Relaxed surfaces of HgAl2Li2S5 (Cm)

Miller indices refer to the conventional cell with roughly a = 6.8 Å, b = 19.6 Å, c = 6.3 Å, beta = 90.3°. A slab's termination, or an adsorbate's site, needn't be the most stable one. Unless it was free, the lattice is the bulk crystal's, which may come from another functional.

A (010) slab (8 Al, 4 Hg, 8 Li and 20 S atoms), relaxed in r2SCAN with the first 17 atoms held:
40
Lattice="6.3804 0 0 -0.014 6.8317 0 0 0 31.7" pbc="T T F"
Al 6.365 3.39 12.862
S 4.083 3.46 12.862
S 0.896 5.493 12.862
Al 3.184 5.517 12.862
S 0.763 2.453 14.709
S 3.78 6.665 14.756
Li 3.185 2.33 14.864
Hg 0.057 0.129 14.998
Li 6.334 3.433 16.702
Al 3.072 5.689 16.751
S 3.922 3.575 16.932
S 0.859 5.589 16.865
S 3.929 0.159 18.423
S 0.866 2.173 18.49
Al 3.079 2.274 18.604
Li 6.341 0.018 18.653
Hg 0.05 3.545 20.358
S 0.932 2.457 6.803
Li 0.02 0.345 7.162
S 3.982 0.226 7.44
Al 2.845 2.119 7.62
Li 0.015 3.426 8.792
S 0.857 5.664 8.799
S 3.932 3.586 8.903
Al 3.069 5.7 9
Hg 0.05 0.132 10.731
Li 3.158 2.322 10.957
S 0.729 2.487 10.963
S 3.771 6.682 11.002
Li 3.152 5.746 20.419
S 3.762 3.254 20.572
S 0.74 5.88 20.732
S 4.036 0.03 22.418
Al 3.111 2.087 22.44
Al 6.328 0.079 22.542
S 0.824 2.163 22.56
Li 2.727 5.296 23.775
Hg 5.617 4.179 24.292
S 3.536 3.109 24.384
S 0.64 6.049 24.498

A (010) slab (8 Al, 4 Hg, 8 Li and 20 S atoms), relaxed in r2SCAN:
40
Lattice="6.3804 0 0 -0.014 6.8317 0 0 0 31.9137" pbc="T T F"
S 0.986 2.38 6.908
S 3.89 0.047 7.104
Li 6.189 0.338 7.349
Al 2.923 1.814 7.731
Hg 0.091 3.593 8.84
Li 3.191 5.717 9.088
S 0.737 5.939 9.207
S 3.806 3.232 9.3
S 0.914 2.099 11.083
Al 6.359 6.822 11.098
S 4.09 0.035 11.159
Al 3.209 2.095 11.202
S 0.773 5.873 12.938
S 3.807 3.252 13.071
Li 3.189 5.741 13.142
Hg 0.099 3.54 13.249
Li 6.361 0.007 14.957
Al 3.091 2.263 15.046
S 0.874 2.175 15.14
S 3.94 0.147 15.199
S 3.933 3.563 16.715
S 0.867 5.591 16.774
Al 3.084 5.679 16.868
Li 6.354 3.423 16.957
Hg 0.106 0.125 18.665
Li 3.196 2.325 18.772
S 3.8 6.668 18.843
S 0.78 2.457 18.975
Al 3.202 5.511 20.712
Al 6.366 3.407 20.816
S 4.083 3.451 20.755
S 0.907 5.515 20.831
S 3.799 6.648 22.614
S 0.744 2.523 22.707
Li 3.198 2.301 22.825
Hg 0.098 0.177 23.073
Al 2.916 5.23 24.183
Li 6.182 3.753 24.565
S 3.883 3.462 24.81
S 0.979 5.796 25.006

A (001) slab (8 Al, 4 Hg, 8 Li and 20 S atoms), relaxed in r2SCAN with the first 11 atoms held:
40
Lattice="6.8317 0 0 3.4159 9.6322 0 0 0 26.9009" pbc="T T F"
S 0.023 0 11.199
Al 6.78 0 13.481
Hg 3.519 2.136 13.547
Li 6.823 3.841 13.45
Li 3.407 5.792 13.45
Hg 6.935 7.496 13.547
S 5.841 1.847 14.258
S 9.257 7.785 14.258
S 2.049 0 14.396
S 2.145 4.003 14.36
S 5.561 5.629 14.36
S 5.826 1.798 6.676
Hg 3.654 2.346 7.47
Al 6.677 0.066 7.657
Hg 7.224 6.977 7.684
S 2.087 4.044 7.941
S 5.347 5.598 7.899
S 9.446 7.665 7.871
S 2.014 0.048 8.005
Li 6.634 3.561 8.15
Al 5.525 5.749 10.145
Al 2.226 3.866 10.171
Al 5.495 9.628 10.293
Li 9.128 7.611 10.435
S 3.266 1.89 10.755
S 6.595 7.692 10.793
S 6.866 4.007 10.852
S 3.468 5.538 11.041
Li 5.648 2.045 11.621
Al 5.71 5.732 16.616
Al 2.255 3.849 16.662
Li 9.007 7.702 16.74
Al 2.033 0.048 16.766
Li 5.708 1.96 17.191
S 3.223 1.899 17.271
S 3.569 5.595 17.409
S 6.552 7.737 17.359
S 6.982 4.078 17.454
S 3.444 9.536 17.626
Li 4.394 7.613 18.591

A (111) slab (12 Al, 6 Hg, 12 Li and 30 S atoms), relaxed in r2SCAN with the first 22 atoms held:
60
Lattice="9.3574 0 0 -2.4987 9.9098 0 0 0 27.5992" pbc="T T F"
S 2.283 9.485 11.474
Li 0.677 1.547 11.598
S 8.491 3.331 11.828
Li 4.522 5.4 11.785
S 4.928 3.064 12.648
Hg 0.693 5.066 12.599
S -0.962 7.232 12.731
Li 4.522 9.293 12.726
Al 7.052 3.046 13.492
S 4.734 7.011 13.643
Hg 0.693 9.219 13.603
S 1.632 1.204 13.71
Li 3.175 2.896 14.32
Al 6.849 6.835 14.371
S 7.426 1.067 14.562
S 1.906 4.852 14.712
S 7.28 4.707 15.111
Al 3.122 6.631 15.216
Al 0.193 0.697 15.32
S 1.906 8.443 15.58
S -2.077 8.39 16.001
Li 5.674 0.452 16.126
S 3.18 4.488 7.108
Li 4.008 2.431 7.861
S 3.147 8.197 7.979
S -0.164 3.814 8.089
Li -0.993 5.934 8.282
Hg 4.617 5.935 8.361
Al 1.809 4.18 8.874
Li 1.201 0.381 9.124
S 5.944 2.156 9.099
S -0.291 8.096 9.094
Hg 4.529 9.792 9.182
Li 7.583 3.692 9.755
Al 1.856 7.918 9.803
S 2.494 2.188 9.947
S 6.393 5.876 9.993
S 2.259 5.789 10.547
Al -1.851 7.683 10.716
Al 4.582 1.795 10.824
S 6.34 9.593 10.807
Li 0.089 4.296 16.22
S 4.168 2.271 16.372
S 0.513 2.036 17.097
Li 0.012 8.289 17.144
S 4.047 6.263 17.259
Hg 5.455 4.043 17.486
S 0.334 6.005 17.874
Al 2.638 2.072 18.01
S 6.582 0.136 18.435
Li 8.147 2.005 18.735
Al 2.418 5.703 18.822
S 2.802 0.01 18.981
Hg 5.599 8.336 19.166
Al -1.365 5.785 19.27
Al 2.284 9.096 19.308
S 6.95 3.89 19.417
S 2.696 3.644 19.582
S 2.646 7.271 20.424
S 7.307 7.435 20.484

A (150) slab (16 Al, 8 Hg, 16 Li and 40 S atoms), relaxed in r2SCAN with the first 40 atoms held:
80
Lattice="6.3804 0 0 -0.035 19.6082 0 0 0 25.6011" pbc="T T F"
Hg 0.036 0.624 10.426
S 3.901 4.577 10.434
S 3.752 12.044 10.435
S 3.773 0.248 10.491
Li 6.306 8.274 10.543
Al 6.323 16.073 10.532
Li 6.313 4.34 10.565
S 4.041 16.134 10.567
S 3.894 8.284 10.813
Hg 0.015 12.183 10.791
S 0.838 6.297 11.482
Li 3.164 2.476 11.624
Al 3.051 6.329 11.63
S 0.854 17.905 11.566
Al 3.142 17.925 11.577
S 0.831 10.071 11.744
Al 3.044 10.215 11.694
S 0.721 14.349 11.681
S 0.742 2.507 11.819
Li 3.143 14.166 11.756
S 3.759 6.198 13.847
Hg 0.022 6.575 13.782
S 3.887 10.527 13.79
S 3.738 17.995 13.791
Al 6.344 2.415 13.888
S 4.062 2.477 13.923
Li 6.299 10.29 13.921
Li 6.292 14.224 13.899
Hg 0.001 18.134 14.147
S 3.88 14.235 14.169
S 0.824 12.248 14.838
S 0.875 4.247 14.922
Al 3.163 4.268 14.933
S 0.742 0.692 15.037
Li 3.15 8.427 14.98
Al 3.037 12.28 14.986
Li 3.164 0.509 15.112
S 0.817 16.022 15.1
Al 3.03 16.165 15.05
S 0.728 8.457 15.175
S 3.573 6.095 7.035
S 3.433 13.807 7.037
S 3.803 18.205 7.059
S 3.973 10.136 7.238
Li 6.24 2.285 7.304
Li 6.064 18.103 7.382
S 3.904 2.352 7.511
Hg 5.553 14.538 7.649
Hg 5.886 6.02 7.654
Al 6.073 10.094 7.807
S 0.884 0.351 8.14
S 0.777 11.994 8.11
Li 3.089 16.238 8.118
Al 3.144 0.318 8.192
S 0.712 8.264 8.213
Al 3.091 11.953 8.221
Al 3.07 4.3 8.282
Li 3.121 8.077 8.335
S 0.842 4.127 8.362
S 0.706 16.136 8.427
Hg 0.425 13.089 17.049
S 3.775 12.17 17.14
S 3.742 4.27 17.152
S 3.865 16.475 17.156
Al -0.012 8.425 17.29
S 4.031 8.421 17.311
Li 0.017 0.498 17.374
S 3.913 0.521 17.442
Hg 0.206 4.537 17.561
Li 0.071 16.249 17.577
Al 2.851 10.256 17.654
Al 2.738 2.361 17.77
Al 2.699 18.232 17.838
Li 2.863 6.481 18.143
S 0.828 10.191 18.404
Li 2.848 14.404 18.391
S 0.538 6.69 18.585
S 0.773 18.28 18.638
S 0.808 2.397 18.677
S 0.547 14.374 18.958
